Relaxed structures: Pnma LaInO3(001) on Pm-3m BaZrO3(110)

1 cell of LaInO3(001) on 2 of BaZrO3(110), with [100] along [1-10]; the film is strained by +2.0% and −0.1% in the plane and −0.9% along its normal. The learned potential PET-MAD placed the film on the substrate, for up to three pairs of terminations. DFT then relaxed up to 6 Å on each side of the interface, with the rest of the substrate held and the rest of the film rigid, and the same atoms of each slab alone.

The interface (14 Ba, 14 In, 14 La, 84 O and 14 Zr atoms), relaxed in r2SCAN+rVV10:
140
Lattice="0 5.9322 0 -8.3894 0 0 0 0 53.76" pbc="T T F"
O -6.289 4.788 7.089
O -2.095 4.788 7.089
O -8.386 2.798 8.031
O -4.192 2.798 8.031
Ba -8.388 0.053 8.083
Ba -4.193 0.053 8.083
Zr -6.291 3.191 8.156
Zr -2.096 3.191 8.156
O -6.291 1.334 9.477
O -2.096 1.334 9.477
O -6.294 4.259 9.803
O -2.099 4.259 9.803
Zr -6.292 0.036 11.087
Zr -2.097 0.036 11.087
Ba -4.194 2.973 11.133
Ba 0.001 2.973 11.133
O -4.194 5.914 11.085
O 0.001 5.914 11.085
O -6.292 1.483 12.585
O -2.097 1.483 12.585
O -6.292 4.449 12.585
O -2.097 4.449 12.585
Ba -4.195 0 14.068
Ba 0 0 14.068
Zr -6.292 2.966 14.068
O -4.195 2.966 14.068
Zr -2.097 2.966 14.068
O 0 2.966 14.068
O -6.292 1.483 15.551
O -2.097 1.483 15.551
O -6.292 4.449 15.551
O -2.097 4.449 15.551
Zr -6.292 0 17.034
O -4.195 0 17.034
Zr -2.097 0 17.034
O 0 0 17.034
Ba -4.195 2.966 17.034
Ba 0 2.966 17.034
O -6.292 1.483 18.517
O -2.097 1.483 18.517
O -6.292 4.449 18.517
O -2.097 4.449 18.517
Ba -4.195 0 20
Ba 0 0 20
Zr -6.292 2.966 20
O -4.195 2.966 20
Zr -2.097 2.966 20
O 0 2.966 20
O -6.292 1.483 21.483
O -2.097 1.483 21.483
O -6.292 4.449 21.483
O -2.097 4.449 21.483
O -4.195 0.016 22.848
Ba -4.195 2.958 22.927
Ba 0 2.984 22.945
O 0 0.001 23.038
Zr -6.269 5.928 22.971
Zr -2.122 5.928 22.972
O -6.138 4.387 24.393
O -2.251 4.387 24.393
O -6.156 1.427 24.52
O -2.234 1.427 24.52
O 0 2.925 25.652
Ba -0.001 0.09 25.888
Ba -4.195 5.883 25.881
Zr -6.317 2.986 25.952
Zr -2.072 2.986 25.952
O -4.195 2.947 26.332
O -6.648 4.553 27.237
O -1.745 4.553 27.238
O -6.642 1.746 27.617
O -1.749 1.746 27.618
O -4.195 0.26 28.417
La -8.388 3.208 28.722
La -4.19 2.631 28.908
In -6.291 5.9 28.852
In -2.098 5.9 28.853
O 0 5.632 29.412
O -5.772 4.102 29.964
O -2.617 4.106 29.97
O -5.839 1.158 30.581
O -2.557 1.165 30.575
O -8.389 2.694 31.005
La -4.195 5.596 31.54
In -6.289 2.951 31.681
In -2.098 2.95 31.686
La -8.388 0.31 31.764
O -4.194 3.212 32.312
O -6.816 4.739 32.777
O -1.567 4.734 32.782
O -6.802 1.775 33.398
O -1.577 1.76 33.391
O -4.199 0.239 33.862
La -8.379 3.277 34.402
In -6.291 5.913 34.501
In -2.096 5.911 34.502
La -4.202 2.615 34.606
O -8.383 5.654 35.141
O -5.785 4.117 35.606
O -2.617 4.134 35.617
O -5.78 1.153 36.231
O -2.613 1.166 36.225
O -8.384 2.691 36.697
La -4.199 5.58 37.234
In -6.292 2.946 37.338
In -2.097 2.944 37.339
La -8.38 0.311 37.436
O -4.2 3.203 37.977
O -6.798 4.743 38.439
O -1.58 4.727 38.448
O -6.802 1.775 39.069
O -1.577 1.76 39.061
O -4.199 0.239 39.533
La -8.379 3.277 40.072
In -6.291 5.913 40.172
In -2.096 5.911 40.172
La -4.202 2.615 40.276
O -8.383 5.654 40.812
O -5.785 4.117 41.276
O -2.617 4.134 41.288
O -5.739 1.185 41.88
O -2.649 1.188 41.879
O -0.002 2.67 42.389
La -4.192 5.576 42.883
In -6.302 2.927 43.018
In -2.088 2.929 43.015
La -0.001 0.314 43.157
O -4.196 3.242 43.663
O -6.666 4.813 43.923
O -1.724 4.811 43.931
O -6.769 1.763 44.794
O -1.631 1.767 44.798
O -4.197 0.359 45.487
In -6.295 5.822 45.767
In -2.095 5.823 45.771
La -4.189 2.878 45.927
La 0 3.313 45.912
O -0.001 5.688 46.136
O -6.095 3.946 46.677
O -2.29 3.951 46.685

The strained slab of Pnma LaInO3(001) alone (14 In, 14 La and 42 O atoms), relaxed in r2SCAN+rVV10:
70
Lattice="0 5.9322 0 -8.3894 0 0 0 0 32" pbc="T T F"
O -6.487 1.957 6.66
O -1.898 1.958 6.661
O -4.193 0.22 7.153
La -8.386 3.025 7.397
La -4.191 2.604 7.45
In -6.283 0.08 7.569
In -2.103 0.079 7.569
O -8.388 5.52 7.829
O -5.812 4.135 8.539
O -2.575 4.136 8.542
O -5.92 1.071 9.409
O -2.469 1.072 9.407
O -8.387 2.655 9.677
La -4.194 5.583 10.206
In -6.289 2.958 10.315
In -2.097 2.956 10.319
La 0 0.3 10.447
O -4.193 3.212 10.925
O -6.828 4.712 11.444
O -1.556 4.707 11.449
O -6.802 1.775 12.06
O -1.576 1.761 12.052
O -4.198 0.239 12.524
La -8.378 3.277 13.063
In -6.29 5.914 13.162
In -2.096 5.912 13.163
La -4.201 2.616 13.267
O -8.382 5.654 13.803
O -5.784 4.117 14.267
O -2.616 4.134 14.279
O -5.779 1.153 14.892
O -2.612 1.166 14.886
O -8.383 2.691 15.359
La -4.199 5.58 15.896
In -6.291 2.946 16
In -2.096 2.944 16
La -8.379 0.312 16.098
O -4.199 3.203 16.639
O -6.798 4.743 17.101
O -1.579 4.728 17.11
O -6.802 1.775 17.73
O -1.576 1.761 17.723
O -4.198 0.239 18.194
La -8.378 3.277 18.734
In -6.29 5.914 18.833
In -2.096 5.912 18.834
La -4.201 2.616 18.938
O -8.382 5.654 19.473
O -5.784 4.117 19.938
O -2.616 4.134 19.95
O -5.739 1.185 20.542
O -2.648 1.188 20.541
O -0.001 2.67 21.05
La -4.191 5.576 21.545
In -6.302 2.928 21.68
In -2.088 2.93 21.677
La 0 0.314 21.818
O -4.195 3.242 22.324
O -6.665 4.813 22.585
O -1.723 4.811 22.592
O -6.768 1.764 23.455
O -1.63 1.768 23.46
O -4.197 0.36 24.149
In -6.294 5.822 24.428
In -2.094 5.824 24.433
La -4.188 2.878 24.589
La 0.001 3.313 24.573
O 0 5.689 24.797
O -6.095 3.947 25.339
O -2.289 3.951 25.347
